Relaxed point defects in Cd5ZnO6 (C2/m)

Each is one defect in a periodic cell, named by the atoms that it adds and removes. Nearby atoms may have rearranged, and its site needn't be the most stable one. Unless it was free, the lattice is the bulk crystal's, which may come from another functional.

One interstitial C atom (CCd30O36Zn6), relaxed in r2SCAN with the lattice free:
73
Lattice="3.8047 0.0972 -10.7547 2.9309 4.8954 16.101 5.8192 -0.2198 32.2767" pbc="T T T"
Cd 4.702 1.644 -5.361
Zn 3.829 0.041 -2.644
O 4.75 1.601 -1.368
O 2.07 0.042 -1.342
O 3.706 0.381 1.672
C 2.832 0.553 2.613
Cd 5.186 1.892 2.657
O 3.084 1.461 3.507
O 5.794 3.503 4.039
Cd 6.683 1.603 5.369
O 4.691 1.629 6.546
Cd 2.868 1.607 8.017
Cd 5.611 3.144 8.043
O 4.063 -0.051 9.257
O 3.762 3.374 9.331
O 6.72 1.553 9.401
O 6.705 4.896 9.421
Cd 2.081 -0.062 10.655
Cd 4.877 1.586 10.735
Cd 4.787 4.914 10.771
Cd 7.684 3.175 10.876
O 3.048 1.504 12.027
O 5.839 3.348 12.18
Cd 3.956 3.31 13.444
Cd 6.741 1.576 13.459
O 7.842 -0.059 14.684
O 4.738 1.48 14.718
O 7.667 3.39 14.755
Cd 5.818 -0.041 16.093
Cd 5.746 3.237 16.071
Cd 8.65 1.603 16.161
O 6.702 1.691 17.427
O 3.803 3.171 17.453
O 3.613 -0.085 17.626
Cd 4.854 1.412 18.829
Cd 7.75 3.155 18.851
Zn 4.343 4.215 19.013
O 8.736 4.875 20.013
O 8.596 1.423 20.095
O 5.76 3.111 20.234
Cd 9.596 3.286 21.437
Cd 6.771 4.765 21.538
Cd 6.778 1.469 21.552
O 4.91 1.35 22.944
O 7.757 3.23 22.91
O 4.759 4.817 22.878
O 7.581 -0.138 23.051
Cd 8.719 1.498 24.191
Cd 5.822 3.152 24.2
Zn 8.712 4.698 24.224
Zn 5.854 -0.053 24.313
O 9.662 3.174 25.493
O 6.733 1.454 25.573
Cd 7.753 3.139 26.888
O 5.835 3.273 28.239
O 8.693 1.372 28.333
O 8.608 4.799 28.268
O 5.661 -0.188 28.367
Cd 9.694 3.159 29.53
Zn 6.847 4.781 29.518
Cd 6.767 1.487 29.582
O 7.702 3.296 30.799
Cd 8.667 1.626 32.155
Cd 5.873 -0.159 32.324
O 6.754 1.603 33.443
O 9.716 3.302 33.588
Cd 7.727 3.176 34.835
Zn 10.704 4.745 35.004
O 8.888 4.678 36.152
Cd 6.816 4.698 37.635
Cd 9.698 3.193 37.68
O 7.735 2.976 38.844
Cd 7.771 3.078 42.978
